Relaxed structures from a DFT study of the etch step (*O)2SiF2 + HF(g) + HF(g) → (*O)SiF3 + *OH + HF(g) (HF breaking the Si-O back bond, with a second HF as the proton's relay) on amorphous SiO2 with 4.1 OH per nm²

They can include metastable forms and reference structures, such as a clean host or a free molecule. Learned potentials proposed many of the starting structures, and made any amorphous part.

A slab (F4H12O58Si29), relaxed in r2SCAN+rVV10 with the first 34 atoms held:
103
Lattice="12.0481 0 0 -0.1842 12.0409 0 0 0 25" pbc="T T F"
H 6.495 8.504 6
H 1.397 2.37 6.221
H 5.891 4.253 6.189
H 11.44 11.547 6.235
O 0.269 11.591 6.618
O 0.771 2.226 6.933
O 8.161 3.645 7.092
H 10.633 4.226 7.212
Si 6.606 3.958 7.436
Si 6.571 8.685 7.449
Si 0.771 0.764 7.654
O 7.192 10.182 7.744
H 2.94 4.14 7.884
Si 9.444 3.98 8.027
O 5.941 2.668 8.148
O 7.549 7.546 8.092
O 5.076 8.57 8.086
O 2.237 0.405 8.21
O 6.488 5.182 8.481
O 9.145 0.083 8.704
O 11.695 0.874 8.784
O 9.067 5.368 8.81
O 3.884 10.753 8.875
O 9.703 2.679 8.951
Si 7.654 6.183 8.968
Si 7.948 10.878 9.001
Si 3.326 0.06 9.347
Si 10.2 1.178 9.301
Si 4.285 9.267 9.312
O 8.806 9.659 9.647
O 2.968 8.441 9.835
O 6.863 11.426 10.101
O 5.329 9.28 10.562
O 2.308 11.819 10.685
Si 3.009 4.296 9.326
O 3.012 5.892 9.455
O 4.471 1.164 9.66
Si 5.359 2.518 9.664
O 4.378 3.748 9.986
O 1.799 3.589 10.142
O 7.317 6.454 10.525
Si 2.847 7.02 10.569
O 6.522 2.635 10.801
O 10.351 1.1 10.903
Si 9.183 9.485 11.223
O 1.403 6.782 11.27
O 10.667 10.01 11.497
O 11.736 3.284 11.557
O 4.127 7.03 11.578
O 9.043 3.193 11.726
Si 1.306 3.313 11.663
O 9.002 7.973 11.746
Si 7.097 11.504 11.707
Si 10.451 2.376 11.907
Si 4.965 8.394 11.915
O 7.952 0.879 12.041
Si 7.614 2.454 11.985
Si 7.664 7.088 11.963
Si 1.995 0.285 12.132
O 8.148 10.361 12.102
O 1.954 1.917 12.209
O 0.315 11.802 12.347
O 6.399 7.952 12.518
O 1.726 4.571 12.626
Si 1.187 6.111 12.738
O 5.838 11.369 12.722
Si 11.415 10.592 12.806
O 3.995 9.258 12.871
O 7.995 5.942 13.048
O 11.726 6.096 13.349
O 2.735 11.609 13.255
O 10.688 1.854 13.406
O 0.222 9.337 13.359
O 7.156 2.821 13.5
O 1.946 7.184 13.707
O 10.362 11.253 13.86
Si 3.345 10.275 13.953
F 9.373 4.234 14.421
Si 1.141 8.456 14.366
Si 5.875 11.409 14.369
Si 10.29 0.71 14.465
Si 8.639 5.641 14.474
O 8.712 0.913 14.8
Si 7.41 1.908 14.846
O 6.17 0.868 14.909
Si 11.379 6.413 14.934
O 2.269 9.489 14.881
O 7.085 10.464 14.931
O 4.528 10.752 14.93
O 9.771 6.667 14.971
H 7.968 10.837 15.049
H 7.218 9.001 15.094
F 7.53 8.099 15.301
O 0.116 7.759 15.413
F 7.504 5.467 15.554
O 11.215 0.972 15.762
H 11.515 4.331 15.769
O 11.855 5.219 15.904
H 8.995 8.815 15.917
F 9.511 9.576 16.114
O 7.47 2.789 16.178
H 7.227 3.719 16.164
H 11.214 0.326 16.471

A slab (F4H12O58Si29), relaxed in r2SCAN+rVV10 with the first 34 atoms held:
103
Lattice="12.0481 0 0 -0.1842 12.0409 0 0 0 25" pbc="T T F"
H 6.495 8.504 6
H 1.397 2.37 6.221
H 5.891 4.253 6.189
H 11.44 11.547 6.235
O 0.269 11.591 6.618
O 0.771 2.226 6.933
O 8.161 3.645 7.092
H 10.633 4.226 7.212
Si 6.606 3.958 7.436
Si 6.571 8.685 7.449
Si 0.771 0.764 7.654
O 7.192 10.182 7.744
H 2.94 4.14 7.884
Si 9.444 3.98 8.027
O 5.941 2.668 8.148
O 7.549 7.546 8.092
O 5.076 8.57 8.086
O 2.237 0.405 8.21
O 6.488 5.182 8.481
O 9.145 0.083 8.704
O 11.695 0.874 8.784
O 9.067 5.368 8.81
O 3.884 10.753 8.875
O 9.703 2.679 8.951
Si 7.654 6.183 8.968
Si 7.948 10.878 9.001
Si 3.326 0.06 9.347
Si 10.2 1.178 9.301
Si 4.285 9.267 9.312
O 8.806 9.659 9.647
O 2.968 8.441 9.835
O 6.863 11.426 10.101
O 5.329 9.28 10.562
O 2.308 11.819 10.685
Si 3.007 4.298 9.333
O 2.988 5.892 9.484
O 4.472 1.165 9.66
Si 5.362 2.519 9.667
O 4.383 3.753 9.984
O 1.803 3.583 10.15
O 7.29 6.478 10.508
Si 2.839 7.028 10.593
O 6.531 2.625 10.802
O 10.351 1.1 10.9
Si 9.193 9.479 11.218
O 1.412 6.801 11.334
O 10.672 10.013 11.487
O 11.743 3.282 11.568
O 4.132 7.04 11.589
Si 1.314 3.315 11.676
O 8.993 7.969 11.747
Si 7.101 11.505 11.701
O 9.049 3.179 11.761
Si 10.464 2.364 11.921
Si 7.643 7.092 11.946
Si 4.963 8.408 11.923
O 7.964 0.869 12.044
Si 7.614 2.444 11.998
Si 2.014 0.293 12.139
O 8.161 10.36 12.111
O 1.976 1.924 12.217
O 0.325 11.823 12.345
O 6.403 7.975 12.526
O 1.745 4.571 12.64
O 5.86 11.343 12.725
Si 1.206 6.106 12.799
Si 11.439 10.599 12.786
O 3.989 9.27 12.873
O 7.926 5.905 12.994
O 0.292 9.353 13.276
O 2.761 11.626 13.265
O 10.733 1.807 13.397
O 11.76 6.055 13.436
O 7.119 2.785 13.506
O 1.952 7.185 13.775
O 10.374 11.217 13.863
Si 3.368 10.291 13.971
H 7.907 10.288 14.176
F 9.319 4.257 14.433
Si 8.603 5.661 14.42
Si 1.148 8.496 14.357
Si 5.944 11.328 14.375
Si 10.321 0.683 14.48
O 8.774 0.995 14.829
O 9.683 6.79 14.779
O 7.185 10.345 14.82
O 6.248 0.775 14.946
Si 7.418 1.893 14.862
Si 11.285 6.527 14.943
O 2.276 9.519 14.891
O 4.575 10.72 14.946
O 0.032 7.89 15.367
F 7.475 5.589 15.519
O 11.27 0.742 15.781
H 7.487 9.198 15.903
O 11.603 5.335 15.984
H 7.145 3.735 16.127
O 7.399 2.811 16.173
H 11.254 1.532 16.324
F 7.701 8.451 16.463
H 11.409 5.546 16.902
H 9.116 7.766 17.113
F 9.84 7.307 17.499

A slab (F4H12O58Si29), relaxed in r2SCAN+rVV10 with the first 34 atoms held:
103
Lattice="12.0481 0 0 -0.1842 12.0409 0 0 0 25" pbc="T T F"
H 6.495 8.504 6
H 1.397 2.37 6.221
H 5.891 4.253 6.189
H 11.44 11.547 6.235
O 0.269 11.591 6.618
O 0.771 2.226 6.933
O 8.161 3.645 7.092
H 10.633 4.226 7.212
Si 6.606 3.958 7.436
Si 6.571 8.685 7.449
Si 0.771 0.764 7.654
O 7.192 10.182 7.744
H 2.94 4.14 7.884
Si 9.444 3.98 8.027
O 5.941 2.668 8.148
O 7.549 7.546 8.092
O 5.076 8.57 8.086
O 2.237 0.405 8.21
O 6.488 5.182 8.481
O 9.145 0.083 8.704
O 11.695 0.874 8.784
O 9.067 5.368 8.81
O 3.884 10.753 8.875
O 9.703 2.679 8.951
Si 7.654 6.183 8.968
Si 7.948 10.878 9.001
Si 3.326 0.06 9.347
Si 10.2 1.178 9.301
Si 4.285 9.267 9.312
O 8.806 9.659 9.647
O 2.968 8.441 9.835
O 6.863 11.426 10.101
O 5.329 9.28 10.562
O 2.308 11.819 10.685
Si 3.018 4.302 9.329
O 3.022 5.897 9.458
O 4.472 1.163 9.659
Si 5.357 2.515 9.659
O 4.387 3.75 9.988
O 1.811 3.596 10.147
O 7.308 6.454 10.519
Si 2.852 7.022 10.575
O 6.538 2.622 10.781
O 10.338 1.098 10.904
Si 9.183 9.481 11.223
O 1.406 6.784 11.272
O 11.737 3.284 11.528
O 10.653 10.031 11.516
O 4.132 7.035 11.581
Si 1.308 3.317 11.665
O 9 7.968 11.741
Si 7.08 11.491 11.707
O 9.044 3.174 11.774
Si 10.468 2.369 11.91
Si 4.967 8.399 11.924
Si 7.614 2.429 11.97
Si 7.659 7.081 11.956
Si 2 0.286 12.138
O 7.944 0.861 12.068
O 8.141 10.35 12.109
O 1.958 1.921 12.209
O 0.311 11.819 12.355
O 6.407 7.954 12.52
O 1.702 4.577 12.637
Si 1.172 6.121 12.741
O 5.826 11.339 12.709
Si 11.4 10.623 12.823
O 3.991 9.257 12.877
O 7.992 5.921 13.024
O 11.704 6.12 13.336
O 2.738 11.608 13.259
O 10.756 1.852 13.4
O 0.203 9.369 13.377
O 7.054 2.819 13.464
H 5.876 3.896 13.557
F 5.165 4.527 13.684
O 1.924 7.198 13.712
O 10.333 11.284 13.88
Si 3.36 10.28 13.969
H 7.903 10.289 14.287
Si 1.13 8.476 14.37
Si 5.926 11.335 14.369
Si 10.287 0.758 14.484
F 9.25 4.254 14.534
Si 8.577 5.687 14.497
O 8.739 1.088 14.812
O 6.175 0.82 14.88
Si 7.352 1.918 14.864
Si 11.329 6.455 14.912
O 9.724 6.732 14.915
O 2.266 9.498 14.885
O 7.153 10.423 14.875
O 4.546 10.742 14.943
H 4.892 4.425 15.285
O 0.081 7.788 15.404
F 7.403 5.735 15.528
O 11.225 0.993 15.777
H 11.424 4.374 15.76
O 11.77 5.259 15.896
O 7.325 2.883 16.131
F 4.917 4.156 16.191
H 6.504 3.365 16.337
H 10.992 0.606 16.621

A slab (F4H12O58Si29), relaxed in r2SCAN+rVV10 with the first 34 atoms held:
103
Lattice="12.0481 0 0 -0.1842 12.0409 0 0 0 25" pbc="T T F"
H 6.495 8.504 6
H 1.397 2.37 6.221
H 5.891 4.253 6.189
H 11.44 11.547 6.235
O 0.269 11.591 6.618
O 0.771 2.226 6.933
O 8.161 3.645 7.092
H 10.633 4.226 7.212
Si 6.606 3.958 7.436
Si 6.571 8.685 7.449
Si 0.771 0.764 7.654
O 7.192 10.182 7.744
H 2.94 4.14 7.884
Si 9.444 3.98 8.027
O 5.941 2.668 8.148
O 7.549 7.546 8.092
O 5.076 8.57 8.086
O 2.237 0.405 8.21
O 6.488 5.182 8.481
O 9.145 0.083 8.704
O 11.695 0.874 8.784
O 9.067 5.368 8.81
O 3.884 10.753 8.875
O 9.703 2.679 8.951
Si 7.654 6.183 8.968
Si 7.948 10.878 9.001
Si 3.326 0.06 9.347
Si 10.2 1.178 9.301
Si 4.285 9.267 9.312
O 8.806 9.659 9.647
O 2.968 8.441 9.835
O 6.863 11.426 10.101
O 5.329 9.28 10.562
O 2.308 11.819 10.685
Si 3.014 4.298 9.33
O 3.015 5.893 9.465
O 4.473 1.163 9.658
Si 5.362 2.515 9.666
O 4.384 3.749 9.987
O 1.805 3.592 10.147
O 7.303 6.462 10.517
Si 2.846 7.022 10.577
O 6.529 2.618 10.8
O 10.343 1.099 10.902
Si 9.186 9.482 11.221
O 1.404 6.791 11.281
O 11.73 3.285 11.535
O 10.657 10.024 11.507
O 4.13 7.035 11.584
Si 1.299 3.316 11.665
O 8.997 7.972 11.748
Si 7.09 11.511 11.7
O 9.038 3.184 11.755
Si 10.454 2.372 11.912
Si 4.964 8.4 11.921
Si 7.608 2.444 12
Si 7.656 7.083 11.952
Si 2 0.287 12.137
O 7.962 0.868 12.05
O 8.131 10.344 12.112
O 1.954 1.921 12.209
O 0.316 11.81 12.353
O 6.405 7.957 12.525
O 1.703 4.578 12.632
Si 1.169 6.12 12.748
O 5.836 11.361 12.71
Si 11.406 10.612 12.819
O 3.998 9.262 12.877
O 7.98 5.923 13.021
O 11.701 6.112 13.343
O 2.745 11.612 13.259
O 10.728 1.851 13.399
O 0.217 9.356 13.36
O 7.107 2.795 13.502
O 1.922 7.192 13.724
O 10.331 11.259 13.86
H 7.775 10.174 14.036
Si 3.355 10.28 13.969
Si 1.126 8.475 14.377
Si 5.916 11.357 14.359
Si 10.319 0.733 14.49
F 9.306 4.234 14.481
Si 8.604 5.649 14.466
O 8.763 1.023 14.832
O 7.185 10.395 14.776
O 6.228 0.795 14.946
Si 7.406 1.909 14.866
Si 11.328 6.451 14.921
O 9.715 6.714 14.916
O 2.27 9.495 14.885
O 4.556 10.738 14.938
O 0.071 7.789 15.403
F 7.433 5.612 15.518
O 11.28 0.942 15.756
H 11.438 4.371 15.793
O 11.771 5.264 15.912
H 7.986 10.219 16.073
O 7.389 2.835 16.172
H 6.981 3.702 16.161
H 11.374 0.178 16.348
F 8.522 10.068 16.865
H 10.067 10.31 16.898
F 10.991 10.535 16.899

A slab (F2H10O58Si29), relaxed in r2SCAN+rVV10 with the first 34 atoms held:
99
Lattice="12.0481 0 0 -0.1842 12.0409 0 0 0 25" pbc="T T F"
H 6.495 8.504 6
H 1.397 2.37 6.221
H 5.891 4.253 6.189
H 11.44 11.547 6.235
O 0.269 11.591 6.618
O 0.771 2.226 6.933
O 8.161 3.645 7.092
H 10.633 4.226 7.212
Si 6.606 3.958 7.436
Si 6.571 8.685 7.449
Si 0.771 0.764 7.654
O 7.192 10.182 7.744
H 2.94 4.14 7.884
Si 9.444 3.98 8.027
O 5.941 2.668 8.148
O 7.549 7.546 8.092
O 5.076 8.57 8.086
O 2.237 0.405 8.21
O 6.488 5.182 8.481
O 9.145 0.083 8.704
O 11.695 0.874 8.784
O 9.067 5.368 8.81
O 3.884 10.753 8.875
O 9.703 2.679 8.951
Si 7.654 6.183 8.968
Si 7.948 10.878 9.001
Si 3.326 0.06 9.347
Si 10.2 1.178 9.301
Si 4.285 9.267 9.312
O 8.806 9.659 9.647
O 2.968 8.441 9.835
O 6.863 11.426 10.101
O 5.329 9.28 10.562
O 2.308 11.819 10.685
Si 3.014 4.298 9.329
O 3.018 5.894 9.463
O 4.471 1.164 9.658
Si 5.361 2.515 9.665
O 4.382 3.747 9.987
O 1.803 3.596 10.147
O 7.307 6.461 10.517
Si 2.851 7.022 10.575
O 6.531 2.625 10.795
O 10.343 1.095 10.902
Si 9.185 9.488 11.222
O 1.406 6.789 11.278
O 11.731 3.281 11.542
O 10.661 10.026 11.507
O 4.131 7.036 11.585
Si 1.301 3.314 11.664
O 9.001 7.974 11.745
Si 7.086 11.502 11.708
O 9.041 3.181 11.758
Si 10.455 2.367 11.91
Si 4.965 8.403 11.923
Si 7.606 2.444 11.996
Si 7.658 7.09 11.951
Si 2.001 0.287 12.137
O 7.95 0.87 12.054
O 8.149 10.359 12.107
O 1.956 1.922 12.209
O 0.314 11.817 12.353
O 6.403 7.953 12.522
O 1.701 4.576 12.636
Si 1.172 6.119 12.742
O 5.836 11.344 12.717
Si 11.41 10.614 12.814
O 3.988 9.259 12.875
O 7.986 5.928 13.021
O 11.703 6.119 13.338
O 2.738 11.612 13.261
O 10.731 1.838 13.398
O 0.22 9.357 13.356
O 7.111 2.813 13.497
O 1.925 7.187 13.723
O 10.349 11.259 13.882
Si 3.362 10.284 13.968
H 7.928 10.317 14.338
Si 1.135 8.476 14.366
Si 5.934 11.328 14.378
Si 10.286 0.733 14.482
F 9.322 4.24 14.481
Si 8.612 5.653 14.46
O 8.737 1.012 14.829
O 6.195 0.803 14.908
Si 7.373 1.903 14.85
Si 11.333 6.46 14.913
O 9.722 6.719 14.919
O 2.269 9.497 14.884
O 7.134 10.373 14.877
O 4.547 10.74 14.945
O 0.076 7.799 15.401
F 7.45 5.598 15.523
H 11.461 4.376 15.739
O 11.236 0.98 15.768
O 11.779 5.268 15.902
H 7.049 3.73 16.122
O 7.361 2.824 16.165
H 10.986 0.612 16.616

A slab (F3H11O58Si29), relaxed in r2SCAN+rVV10 with the first 34 atoms held:
101
Lattice="12.0481 0 0 -0.1842 12.0409 0 0 0 25" pbc="T T F"
H 6.495 8.504 6
H 1.397 2.37 6.221
H 5.891 4.253 6.189
H 11.44 11.547 6.235
O 0.269 11.591 6.618
O 0.771 2.226 6.933
O 8.161 3.645 7.092
H 10.633 4.226 7.212
Si 6.606 3.958 7.436
Si 6.571 8.685 7.449
Si 0.771 0.764 7.654
O 7.192 10.182 7.744
H 2.94 4.14 7.884
Si 9.444 3.98 8.027
O 5.941 2.668 8.148
O 7.549 7.546 8.092
O 5.076 8.57 8.086
O 2.237 0.405 8.21
O 6.488 5.182 8.481
O 9.145 0.083 8.704
O 11.695 0.874 8.784
O 9.067 5.368 8.81
O 3.884 10.753 8.875
O 9.703 2.679 8.951
Si 7.654 6.183 8.968
Si 7.948 10.878 9.001
Si 3.326 0.06 9.347
Si 10.2 1.178 9.301
Si 4.285 9.267 9.312
O 8.806 9.659 9.647
O 2.968 8.441 9.835
O 6.863 11.426 10.101
O 5.329 9.28 10.562
O 2.308 11.819 10.685
Si 3.023 4.297 9.329
O 3.013 5.891 9.478
O 4.469 1.165 9.659
Si 5.36 2.513 9.656
O 4.394 3.751 9.99
O 1.819 3.574 10.136
O 7.285 6.453 10.512
Si 2.836 7.027 10.58
O 6.553 2.615 10.759
O 10.356 1.095 10.902
Si 9.16 9.467 11.231
O 1.38 6.793 11.269
O 11.749 3.292 11.527
O 10.634 10.005 11.547
O 4.105 7.05 11.603
O 9.069 3.19 11.708
Si 1.316 3.313 11.656
O 8.99 7.949 11.736
Si 7.085 11.509 11.713
Si 10.478 2.375 11.898
Si 7.64 2.451 11.942
Si 4.976 8.4 11.927
Si 7.666 7.042 11.965
Si 1.984 0.28 12.132
O 7.961 0.878 12.069
O 8.106 10.332 12.105
O 1.947 1.914 12.211
O 0.304 11.792 12.351
O 6.401 7.921 12.524
O 1.735 4.584 12.609
Si 1.177 6.116 12.736
O 5.824 11.41 12.721
Si 11.372 10.622 12.846
O 4.046 9.277 12.909
O 8.073 5.913 13.042
H 7.573 5.098 13.154
O 2.727 11.61 13.25
O 10.732 1.872 13.397
O 7.148 2.946 13.414
O 11.733 6.065 13.407
O 0.16 9.373 13.456
O 1.928 7.213 13.691
O 10.309 11.31 13.874
Si 3.384 10.312 13.971
Si 1.147 8.485 14.385
Si 5.919 11.488 14.379
Si 10.26 0.769 14.489
H 7.578 9.962 14.459
F 8.385 8.2 14.673
O 8.746 1.211 14.845
Si 7.375 2.069 14.804
O 6.178 0.983 14.868
O 2.302 9.498 14.88
O 7.2 10.701 14.942
O 4.541 10.858 14.941
Si 11.563 6.294 15.023
O 9.991 6.273 15.39
O 0.17 7.736 15.462
Si 8.659 7.06 15.722
O 11.191 0.809 15.807
O 0.25 5.065 15.775
F 7.428 6.083 15.789
H 7.113 4.007 15.917
O 7.35 3.087 16.049
H 11.1 1.559 16.397
H 0.74 5.247 16.578
F 8.748 7.75 17.123

A slab (F3H11O58Si29), relaxed in r2SCAN+rVV10 with the first 34 atoms held:
101
Lattice="12.0481 0 0 -0.1842 12.0409 0 0 0 25" pbc="T T F"
H 6.495 8.504 6
H 1.397 2.37 6.221
H 5.891 4.253 6.189
H 11.44 11.547 6.235
O 0.269 11.591 6.618
O 0.771 2.226 6.933
O 8.161 3.645 7.092
H 10.633 4.226 7.212
Si 6.606 3.958 7.436
Si 6.571 8.685 7.449
Si 0.771 0.764 7.654
O 7.192 10.182 7.744
H 2.94 4.14 7.884
Si 9.444 3.98 8.027
O 5.941 2.668 8.148
O 7.549 7.546 8.092
O 5.076 8.57 8.086
O 2.237 0.405 8.21
O 6.488 5.182 8.481
O 9.145 0.083 8.704
O 11.695 0.874 8.784
O 9.067 5.368 8.81
O 3.884 10.753 8.875
O 9.703 2.679 8.951
Si 7.654 6.183 8.968
Si 7.948 10.878 9.001
Si 3.326 0.06 9.347
Si 10.2 1.178 9.301
Si 4.285 9.267 9.312
O 8.806 9.659 9.647
O 2.968 8.441 9.835
O 6.863 11.426 10.101
O 5.329 9.28 10.562
O 2.308 11.819 10.685
Si 3.015 4.298 9.332
O 3.005 5.891 9.483
O 4.47 1.165 9.66
Si 5.362 2.515 9.662
O 4.386 3.749 9.988
O 1.809 3.584 10.149
O 7.291 6.483 10.498
Si 2.84 7.029 10.586
O 6.543 2.624 10.782
O 10.356 1.111 10.901
Si 9.167 9.462 11.228
O 1.387 6.797 11.286
O 11.73 3.303 11.543
O 10.65 9.987 11.525
O 4.112 7.05 11.602
Si 1.301 3.315 11.665
Si 7.098 11.515 11.708
O 9.054 3.218 11.772
O 8.984 7.951 11.75
Si 10.465 2.377 11.909
Si 4.981 8.4 11.93
O 8.001 0.878 12.016
Si 7.619 2.442 11.977
Si 7.649 7.043 11.967
Si 1.991 0.279 12.134
O 8.134 10.35 12.107
O 1.931 1.914 12.216
O 0.31 11.784 12.345
O 6.404 7.926 12.537
O 1.701 4.58 12.634
O 5.855 11.434 12.736
H 8.565 5.185 12.784
Si 1.168 6.119 12.75
Si 11.406 10.585 12.82
O 4.036 9.285 12.891
O 7.908 5.851 13.015
O 2.733 11.615 13.258
O 10.725 1.85 13.4
O 11.705 6.107 13.388
O 0.213 9.339 13.398
O 7.138 2.811 13.474
O 1.939 7.183 13.72
O 10.348 11.249 13.877
Si 3.388 10.307 13.971
Si 1.169 8.475 14.383
H 7.943 10.375 14.399
Si 5.944 11.403 14.399
Si 10.311 0.715 14.48
O 8.769 1.034 14.832
Si 7.423 1.948 14.846
O 2.307 9.497 14.883
O 7.12 10.423 14.893
O 4.549 10.817 14.95
O 6.228 0.87 14.967
Si 11.403 6.424 14.967
O 9.814 6.69 15.14
O 0.161 7.768 15.453
O 11.275 0.791 15.772
O 11.867 5.124 15.816
H 7.21 3.871 15.965
F 7.493 5.836 16
O 7.508 2.965 16.087
H 11.304 1.614 16.265
Si 8.726 6.76 16.303
F 8.203 8.214 16.497
H 0.012 5.239 16.748
F 9.358 6.266 17.654

A slab (F3H11O58Si29), relaxed in r2SCAN+rVV10 with the first 34 atoms held:
101
Lattice="12.0481 0 0 -0.1842 12.0409 0 0 0 25" pbc="T T F"
H 6.495 8.504 6
H 1.397 2.37 6.221
H 5.891 4.253 6.189
H 11.44 11.547 6.235
O 0.269 11.591 6.618
O 0.771 2.226 6.933
O 8.161 3.645 7.092
H 10.633 4.226 7.212
Si 6.606 3.958 7.436
Si 6.571 8.685 7.449
Si 0.771 0.764 7.654
O 7.192 10.182 7.744
H 2.94 4.14 7.884
Si 9.444 3.98 8.027
O 5.941 2.668 8.148
O 7.549 7.546 8.092
O 5.076 8.57 8.086
O 2.237 0.405 8.21
O 6.488 5.182 8.481
O 9.145 0.083 8.704
O 11.695 0.874 8.784
O 9.067 5.368 8.81
O 3.884 10.753 8.875
O 9.703 2.679 8.951
Si 7.654 6.183 8.968
Si 7.948 10.878 9.001
Si 3.326 0.06 9.347
Si 10.2 1.178 9.301
Si 4.285 9.267 9.312
O 8.806 9.659 9.647
O 2.968 8.441 9.835
O 6.863 11.426 10.101
O 5.329 9.28 10.562
O 2.308 11.819 10.685
Si 3.011 4.298 9.332
O 3.003 5.892 9.477
O 4.471 1.163 9.658
Si 5.359 2.514 9.661
O 4.382 3.746 9.988
O 1.801 3.592 10.15
O 7.297 6.483 10.499
Si 2.842 7.028 10.583
O 6.539 2.614 10.784
O 10.342 1.118 10.903
Si 9.174 9.468 11.225
O 1.391 6.801 11.285
O 11.721 3.304 11.546
O 10.646 10.021 11.52
O 4.122 7.039 11.591
Si 1.293 3.323 11.668
O 8.999 7.957 11.745
Si 7.093 11.503 11.706
O 9.033 3.208 11.794
Si 10.455 2.379 11.92
Si 4.988 8.388 11.926
O 7.985 0.865 12.038
Si 7.599 2.429 11.994
Si 7.669 7.042 11.963
Si 1.997 0.288 12.135
O 8.129 10.338 12.109
O 1.938 1.923 12.212
O 0.314 11.804 12.356
O 6.415 7.915 12.535
O 1.693 4.588 12.635
H 8.563 5.128 12.661
O 5.847 11.391 12.728
Si 1.163 6.13 12.752
Si 11.396 10.614 12.824
O 4.029 9.267 12.882
O 7.987 5.835 12.982
O 2.751 11.619 13.251
O 10.732 1.843 13.401
O 11.703 6.131 13.393
O 0.2 9.361 13.387
O 7.077 2.787 13.479
O 1.93 7.203 13.718
O 10.332 11.274 13.877
Si 3.385 10.296 13.958
H 7.875 10.228 14.261
Si 1.151 8.495 14.373
Si 5.944 11.355 14.386
Si 10.286 0.736 14.492
F 9.22 4.113 14.796
O 8.756 1.112 14.853
Si 7.36 1.932 14.852
O 2.292 9.514 14.874
O 7.165 10.431 14.878
O 4.555 10.766 14.947
O 6.194 0.821 14.957
Si 11.463 6.416 14.996
O 9.879 6.531 15.31
O 0.142 7.809 15.451
O 11.226 0.795 15.803
O 0.056 5.14 15.774
Si 8.902 5.331 15.751
F 7.416 5.794 15.751
O 7.29 2.911 16.141
H 11.15 1.565 16.371
H 6.453 2.961 16.605
H 0.302 5.25 16.694
F 9.267 4.884 17.213

A slab (F3H11O58Si29), relaxed in r2SCAN+rVV10 with the first 34 atoms held:
101
Lattice="12.0481 0 0 -0.1842 12.0409 0 0 0 25" pbc="T T F"
H 6.495 8.504 6
H 1.397 2.37 6.221
H 5.891 4.253 6.189
H 11.44 11.547 6.236
O 0.269 11.59 6.618
O 0.771 2.226 6.933
O 8.161 3.645 7.092
H 10.634 4.226 7.212
Si 6.606 3.958 7.436
Si 6.571 8.685 7.449
Si 0.771 0.764 7.654
O 7.192 10.182 7.744
H 2.94 4.14 7.884
Si 9.444 3.98 8.027
O 5.941 2.668 8.148
O 7.549 7.546 8.092
O 5.076 8.57 8.086
O 2.237 0.405 8.21
O 6.488 5.182 8.481
O 9.145 0.083 8.704
O 11.695 0.874 8.784
O 9.067 5.368 8.81
O 3.884 10.753 8.875
O 9.703 2.679 8.951
Si 7.654 6.183 8.968
Si 7.948 10.878 9
Si 3.326 0.06 9.346
Si 10.2 1.178 9.301
Si 4.285 9.267 9.312
O 8.806 9.659 9.647
O 2.968 8.441 9.835
O 6.863 11.426 10.101
O 5.329 9.28 10.562
O 2.308 11.819 10.685
Si 3.023 4.297 9.328
O 3.013 5.891 9.476
O 4.468 1.166 9.659
Si 5.36 2.513 9.656
O 4.394 3.752 9.99
O 1.82 3.573 10.137
O 7.288 6.452 10.513
Si 2.836 7.027 10.579
O 6.551 2.615 10.761
O 10.355 1.095 10.902
Si 9.159 9.468 11.232
O 1.38 6.793 11.268
O 11.748 3.294 11.524
O 10.633 10.006 11.547
O 4.106 7.048 11.602
O 9.068 3.192 11.705
Si 1.315 3.313 11.656
O 8.988 7.951 11.74
Si 7.084 11.508 11.713
Si 10.477 2.377 11.895
Si 7.64 2.451 11.942
Si 4.976 8.399 11.926
Si 7.666 7.042 11.966
Si 1.983 0.279 12.131
O 7.959 0.879 12.071
O 8.106 10.333 12.104
O 1.945 1.914 12.213
O 0.304 11.791 12.35
O 6.401 7.921 12.524
O 1.734 4.583 12.61
Si 1.176 6.115 12.735
O 5.821 11.409 12.719
Si 11.371 10.623 12.847
O 4.044 9.275 12.908
O 8.069 5.916 13.047
H 7.59 5.086 13.143
O 2.726 11.609 13.25
O 10.73 1.876 13.394
O 7.154 2.95 13.416
O 11.733 6.065 13.406
O 0.16 9.374 13.457
O 1.928 7.213 13.689
O 10.312 11.313 13.876
Si 3.384 10.311 13.97
Si 1.146 8.485 14.384
Si 5.918 11.49 14.377
Si 10.263 0.773 14.488
H 7.529 9.916 14.512
F 8.342 8.184 14.709
O 8.751 1.214 14.848
Si 7.379 2.07 14.805
O 6.181 0.985 14.864
O 2.303 9.497 14.88
O 7.206 10.713 14.939
O 4.542 10.857 14.939
Si 11.561 6.294 15.021
O 9.989 6.274 15.384
O 0.17 7.734 15.462
Si 8.646 7.032 15.736
O 11.205 0.821 15.8
O 0.244 5.064 15.777
F 7.429 6.037 15.796
H 7.127 4.008 15.92
O 7.346 3.083 16.053
H 11.151 1.597 16.36
H 0.739 5.25 16.576
F 8.733 7.699 17.148
